Relaxed surfaces of SrPdGa3 (Cmcm)

Miller indices refer to the conventional cell with roughly a = 6.4 Å, b = 10.3 Å, c = 5.9 Å. A slab's termination, or an adsorbate's site, needn't be the most stable one. Unless it was free, the lattice is the bulk crystal's, which may come from another functional.

A (112) slab (24 Ga, 8 Pd and 8 Sr atoms), relaxed in PBEsol:
40
Lattice="6.0907 0 0 -0.5942 12.3923 0 0 0 24.9914" pbc="T T F"
Ga 2.158 12.109 7.703
Sr 4.896 5.203 7.972
Ga 3.595 2.106 8.089
Ga 0.413 8.241 8.083
Pd 0.336 10.711 8.486
Pd 1.955 3.758 8.99
Ga 1.794 6.253 9.035
Sr 3.431 9.193 9.103
Ga 4.591 12.333 9.074
Ga -0.098 2.403 9.189
Ga 5.704 7.109 10.368
Ga 3.791 3.404 10.638
Sr 2.088 0.376 10.697
Ga 0.311 9.597 10.704
Pd 3.587 5.924 10.829
Pd 4.589 11.223 11.439
Ga 5.199 1.364 11.706
Sr 0.706 4.354 11.758
Ga 1.791 7.482 11.791
Ga 2.49 10.002 12.059
Ga 3.007 2.39 12.933
Ga 3.705 4.911 13.201
Sr 4.791 8.039 13.234
Ga 0.298 11.028 13.286
Pd 0.907 1.17 13.553
Pd 1.909 6.468 14.163
Ga 5.186 2.796 14.287
Sr 3.409 12.017 14.295
Ga 1.705 8.988 14.353
Ga -0.207 5.283 14.623
Ga 5.595 9.989 15.802
Ga 0.905 0.06 15.918
Sr 2.066 3.2 15.888
Ga 3.702 6.14 15.956
Pd 3.542 8.634 16.001
Pd 5.161 1.682 16.506
Ga 5.083 4.151 16.908
Ga 1.901 10.287 16.902
Sr 0.6 7.19 17.02
Ga 3.339 0.283 17.288

A (133) slab (42 Ga, 14 Pd and 14 Sr atoms), relaxed in PBEsol:
70
Lattice="10.8871 0 0 4.9449 10.8909 0 0 0 26.8828" pbc="T T F"
Sr 11.787 6.012 7.764
Ga 1.315 0.276 8.108
Pd 4.497 6.256 8.081
Ga 12.006 2.8 8.238
Ga 14.23 8.384 8.168
Ga 3.352 4.171 8.638
Ga 6.694 6.953 8.894
Ga 3.555 1.659 8.964
Pd 5.489 9.133 9.171
Sr 8.981 9.301 9.192
Sr 6.49 3.569 9.264
Pd 10.078 3.725 9.526
Ga 8.907 5.91 9.532
Ga 12.114 8.614 9.556
Ga 6.839 0.202 9.842
Ga 8.912 1.681 10.273
Ga 14.308 9.988 10.457
Ga 12.234 4.378 10.601
Pd 11.042 6.668 10.726
Sr 3.792 6.622 10.922
Pd 4.779 0.956 11.048
Sr 1.154 0.95 11.156
Ga 3.72 3.264 11.284
Ga 6.965 5.941 11.403
Ga 6.518 8.523 11.416
Ga 9.007 7.395 12.124
Ga 6.873 1.833 12.188
Ga 8.559 9.989 12.245
Pd 5.768 4.089 12.517
Sr 9.402 4.077 12.491
Pd 4.479 9.334 12.731
Sr 11.726 9.299 12.695
Ga 9.273 0.729 12.862
Ga 1.705 3.44 13.038
Ga 12.077 6.027 13.004
Ga 14.127 7.451 13.844
Ga 3.755 4.864 13.879
Ga 6.559 10.162 14.021
Sr 4.106 1.592 14.188
Pd 11.353 1.557 14.152
Sr 6.43 6.814 14.392
Pd 10.064 6.802 14.366
Ga 7.273 0.902 14.637
Ga 8.959 9.058 14.695
Ga 6.825 3.496 14.759
Ga 9.314 2.368 15.467
Ga 8.867 4.95 15.48
Ga 12.112 7.627 15.599
Sr 14.678 9.941 15.727
Pd 11.053 9.935 15.835
Sr 12.04 4.269 15.961
Pd 4.791 4.223 16.157
Ga 3.598 6.513 16.282
Ga 1.524 0.903 16.426
Ga 6.92 9.21 16.61
Ga 8.993 10.689 17.041
Ga 3.718 2.277 17.327
Ga 6.925 4.981 17.351
Pd 5.754 7.166 17.357
Sr 9.342 7.322 17.619
Sr 6.851 1.59 17.69
Pd 10.343 1.758 17.712
Ga 12.277 9.232 17.919
Ga 9.138 3.938 17.989
Ga 12.48 6.72 18.245
Ga 3.826 8.091 18.644
Ga 1.602 2.507 18.715
Pd 11.335 4.635 18.802
Ga 14.517 10.615 18.775
Sr 4.045 4.879 19.119

A (223) slab (42 Ga, 14 Pd and 14 Sr atoms), relaxed in PBEsol:
70
Lattice="6.0907 0 0 2.154 20.1859 0 0 0 27.3179" pbc="T T F"
Sr 2.087 0.073 7.816
Ga 2.252 14.819 8.225
Ga 3.003 17.275 8.285
Ga 4.988 1.285 8.86
Pd 7.435 19.03 8.926
Ga 6.52 11.098 9.015
Pd 6.458 13.585 9.12
Sr 4.871 8.094 9.316
Ga 5.383 17.714 9.336
Ga 4.613 15.25 9.51
Ga 2.867 2.563 9.604
Ga 3.541 4.978 9.825
Sr 3.448 12.169 9.951
Ga 1.788 9.262 10.226
Pd 0.864 1.295 10.44
Pd 1.931 6.779 10.483
Ga 3.176 18.933 10.629
Ga 5.948 5.487 10.854
Sr 7.577 15.929 11.049
Ga 5.153 3.015 11.063
Ga 5.718 10.285 11.446
Ga 6.429 12.787 11.468
Sr 6.155 19.998 11.641
Ga 4.589 17.023 11.925
Pd 3.588 9.184 12.037
Pd 4.616 14.491 12.025
Ga 3.77 6.654 12.155
Sr 2.065 3.644 12.508
Ga 1.802 10.849 12.811
Ga 2.508 13.39 12.772
Ga 0.921 0.537 12.883
Ga 2.428 18.167 13.034
Sr 6.786 7.731 13.152
Pd 5.215 2.213 13.525
Ga 5.185 4.759 13.46
Pd 6.373 17.088 13.793
Ga 6.402 14.543 13.858
Sr 4.801 11.571 14.166
Ga 3.069 1.135 14.284
Ga 4.575 18.765 14.435
Ga 2.989 5.912 14.546
Ga 3.695 8.453 14.507
Sr 3.432 15.658 14.81
Ga 1.727 12.648 15.163
Pd 0.881 4.811 15.292
Pd 1.909 10.118 15.281
Ga 0.907 2.278 15.393
Sr 7.586 19.49 15.677
Ga 5.158 6.515 15.85
Ga 5.869 9.016 15.872
Sr 4.01 3.373 16.269
Ga 6.434 16.287 16.255
Ga 5.639 13.815 16.463
Ga 2.32 0.369 16.689
Pd 3.566 12.523 16.835
Pd 4.633 18.006 16.878
Ga 3.708 10.04 17.092
Sr 2.048 7.133 17.367
Ga 1.956 14.323 17.493
Ga 2.63 16.738 17.714
Ga 0.883 4.051 17.808
Ga 6.204 1.588 17.982
Sr 6.717 11.208 18.002
Pd 5.129 5.716 18.198
Ga 5.068 8.204 18.303
Pd 4.152 0.271 18.392
Ga 6.599 18.016 18.458
Ga 2.494 2.027 19.033
Ga 3.244 4.483 19.093
Sr 3.409 19.229 19.502

A (332) slab (42 Ga, 14 Pd and 14 Sr atoms), relaxed in PBEsol:
70
Lattice="6.0907 0 0 -0.5942 20.8977 0 0 0 28.4126" pbc="T T F"
Sr 1.439 20.323 7.867
Ga 5.027 0.856 8.374
Ga 2.97 2.279 8.806
Sr 4.792 12.349 9.362
Ga 0.227 17.642 9.39
Pd 4.657 19.507 9.368
Pd 0.831 1.613 9.84
Ga 5.021 3.334 9.915
Ga 1.63 13.86 9.852
Ga 5.604 15.332 10.087
Ga 2.554 18.545 10.235
Sr 1.996 4.518 10.781
Ga 3.568 9.699 10.911
Pd 1.934 11.618 10.852
Ga 0.404 20.161 10.934
Pd 3.597 14.448 11.32
Ga 1.811 16.288 11.288
Ga 5.001 5.841 11.358
Sr 4.013 0.534 11.586
Ga 2.945 7.365 11.716
Ga -0.14 10.563 11.692
Ga 0.961 1.751 12.376
Pd 5.244 3.547 12.439
Sr 4.813 17.456 12.364
Ga 3.753 12.165 12.459
Pd 0.838 6.57 12.909
Ga 5.179 8.396 12.903
Ga 1.846 18.831 12.882
Sr 0.643 13.569 12.987
Ga 3.077 2.871 13.431
Ga -0.284 20.32 13.469
Sr 2.099 9.511 13.887
Ga 3.654 14.71 13.857
Pd 1.854 16.503 13.874
Ga 0.924 4.333 14.071
Ga 5.167 10.909 14.342
Sr 3.992 5.731 14.526
Pd 3.643 19.638 14.538
Ga 2.437 0.533 14.556
Ga -0.31 15.821 14.943
Ga 3.013 12.372 14.982
Sr 5.448 1.673 15.426
Ga 0.912 6.847 15.51
Pd 5.252 8.672 15.504
Ga 3.65 17.31 15.531
Ga 2.338 3.078 15.953
Pd 0.847 11.696 15.973
Ga 5.129 13.491 16.037
Sr 0.684 18.685 16.049
Ga 0.14 4.68 16.721
Ga 3.145 7.878 16.697
Sr 2.077 14.709 16.827
Pd 2.494 0.795 17.092
Ga 1.09 9.401 17.055
Ga 3.686 19.853 17.125
Ga 2.523 5.543 17.502
Ga 5.092 15.979 17.479
Pd 4.157 3.625 17.56
Sr 4.095 10.725 17.632
Ga 2.943 17.596 18.177
Ga -0.108 20.809 18.325
Ga 1.07 11.909 18.498
Ga 4.46 1.382 18.561
Pd 5.26 13.63 18.573
Pd 0.84 16.634 19.045
Ga 5.269 18.499 19.023
Sr 1.299 2.893 19.05
Ga 3.12 12.963 19.606
Ga 1.064 14.387 20.039
Sr 4.058 15.818 20.545

A (010) slab (18 Ga, 6 Pd and 6 Sr atoms), relaxed in PBEsol:
30
Lattice="5.9492 0 0 0 6.3809 0 0 0 30.6516" pbc="T T F"
Sr 4.462 0 7.873
Ga 4.462 3.19 8.368
Pd 1.487 0 9.406
Ga 3.004 1.848 10.115
Ga 5.92 1.848 10.115
Ga 3.004 4.533 10.115
Ga 5.92 4.533 10.115
Pd 4.462 0 11.161
Ga 1.487 3.19 11.838
Sr 1.487 0 12.561
Sr 4.462 3.19 12.85
Ga 4.462 0 13.647
Pd 1.487 3.19 14.316
Ga 0 1.403 15.326
Ga 2.975 1.403 15.326
Ga 0 4.978 15.326
Ga 2.975 4.978 15.326
Pd 4.462 3.19 16.336
Ga 1.487 0 17.005
Sr 1.487 3.19 17.801
Sr 4.462 0 18.09
Ga 4.462 3.19 18.813
Pd 1.487 0 19.491
Ga 0.029 1.848 20.536
Ga 2.946 1.848 20.536
Ga 0.029 4.533 20.536
Ga 2.946 4.533 20.536
Pd 4.462 0 21.246
Ga 1.487 3.19 22.283
Sr 1.487 0 22.778

A (241) slab (36 Ga, 12 Pd and 12 Sr atoms), relaxed in PBEsol:
60
Lattice="8.5141 0 0 -2.5912 12.1329 0 0 0 27.0765" pbc="T T F"
Ga 7.776 1.246 7.889
Sr 4.493 2.043 8.437
Ga 7.287 3.687 8.594
Ga 1.346 3.307 8.737
Pd 1.528 0.823 8.806
Ga -1.49 8.382 8.878
Ga 4.537 9.022 8.919
Sr 1.323 9.997 9.116
Pd 4.286 11.489 9.159
Ga 3.325 5.024 9.587
Ga -1.888 10.814 9.818
Pd 5.685 4.382 10.319
Sr 0.203 5.945 10.27
Ga 2.976 7.467 10.273
Ga 5.545 6.923 10.486
Ga 5.337 0.053 10.918
Ga 2.788 0.568 10.908
Pd 2.489 3.098 11.046
Sr 8.079 1.61 11.223
Ga -0.879 8.873 11.498
Ga 4.833 2.49 11.766
Pd 1.492 8.223 12.174
Sr 4.435 9.698 12.199
Ga -1.351 11.276 12.455
Ga 6.86 4.441 12.595
Ga 1.253 10.717 12.556
Ga 0.934 3.933 12.794
Pd 6.635 6.962 12.82
Sr 3.69 5.487 12.916
Ga 5.876 0.486 13.475
Ga 0.472 6.406 13.602
Sr 2.658 1.404 14.161
Ga 5.414 2.959 14.282
Pd 5.636 12.062 14.256
Ga -0.512 2.451 14.482
Ga 2.504 8.308 14.521
Ga 5.108 7.748 14.621
Sr -0.679 9.327 14.877
Pd 2.265 10.802 14.903
Ga 1.515 4.402 15.31
Ga 4.636 10.152 15.579
Sr 6.783 5.282 15.853
Pd 3.859 3.794 16.031
Ga 3.56 6.324 16.169
Ga 1.011 6.839 16.159
Ga -1.788 12.101 16.59
Sr 6.145 0.947 16.806
Pd 0.663 2.51 16.758
Ga 0.781 11.558 16.803
Ga 5.645 8.21 17.258
Ga 3.023 1.867 17.49
Pd -0.529 7.536 17.917
Sr 2.433 9.027 17.961
Ga -0.78 10.003 18.157
Ga 5.246 10.643 18.198
Ga 5.002 3.585 18.34
Pd 4.82 6.068 18.271
Ga 7.575 3.204 18.483
Sr 1.855 4.849 18.639
Ga 7.086 5.646 19.188

A (312) slab (42 Ga, 14 Pd and 14 Sr atoms), relaxed in PBEsol:
70
Lattice="8.5141 0 0 0.225 13.5547 0 0 0 26.8111" pbc="T T F"
Ga 1.544 4.592 7.568
Ga 1.164 0.404 7.838
Ga 1.657 7.129 7.894
Sr 1.804 10.518 7.954
Pd 2.394 2.476 8.315
Pd 3.915 7.781 8.642
Sr 4.676 0.019 8.694
Ga 5.487 5.839 8.722
Ga 4.694 3.373 8.846
Ga 4.919 10.088 8.804
Ga 8.021 6.05 9.226
Ga 7.44 10.175 9.247
Ga 8.15 12.667 9.266
Sr 8.026 2.684 9.532
Pd 0.517 8.304 9.802
Pd 1.967 13.375 10.202
Sr 2.723 5.522 10.547
Ga 2.865 8.886 10.633
Ga 3.479 11.451 10.576
Ga 2.765 2.093 10.718
Ga 5.361 2.104 11.129
Ga 6.024 11.441 11.113
Ga 5.848 4.657 11.152
Sr 6.093 8.036 11.251
Pd 6.917 0.159 11.368
Pd 8.203 5.365 11.743
Sr 0.678 11.022 12.066
Ga 0.792 7.609 12.228
Ga 0.684 0.85 12.252
Ga 1.183 3.434 12.322
Ga 3.807 3.389 12.944
Ga 3.353 7.635 12.887
Ga 3.918 10.212 12.898
Sr 4.159 13.529 13.018
Pd 4.858 5.69 13.245
Pd 6.272 10.828 13.566
Sr 6.972 2.99 13.793
Ga 7.212 6.307 13.913
Ga 7.777 8.884 13.924
Ga 7.323 13.13 13.867
Ga 1.433 13.085 14.489
Ga 1.708 2.114 14.559
Ga 1.824 8.91 14.583
Sr 1.939 5.497 14.745
Pd 2.927 11.154 15.068
Pd 3.988 2.805 15.443
Sr 5.037 8.483 15.56
Ga 5.545 0.86 15.682
Ga 5.106 5.078 15.698
Ga 5.282 11.862 15.659
Ga 8.141 0.872 16.093
Ga 7.651 5.068 16.236
Ga 8.265 7.633 16.178
Sr 8.407 10.997 16.264
Pd 0.649 3.144 16.609
Pd 2.099 8.215 17.009
Sr 2.879 0.28 17.279
Ga 2.981 3.852 17.545
Ga 3.691 6.344 17.564
Ga 3.11 10.469 17.585
Ga 6.211 6.431 18.007
Ga 6.436 13.146 17.965
Sr 6.229 2.945 18.117
Ga 5.643 10.68 18.089
Pd 7.215 8.738 18.169
Pd 8.511 0.488 18.496
Sr 0.812 6 18.857
Ga 0.959 9.39 18.917
Ga 1.227 2.56 18.973
Ga 1.072 11.927 19.244
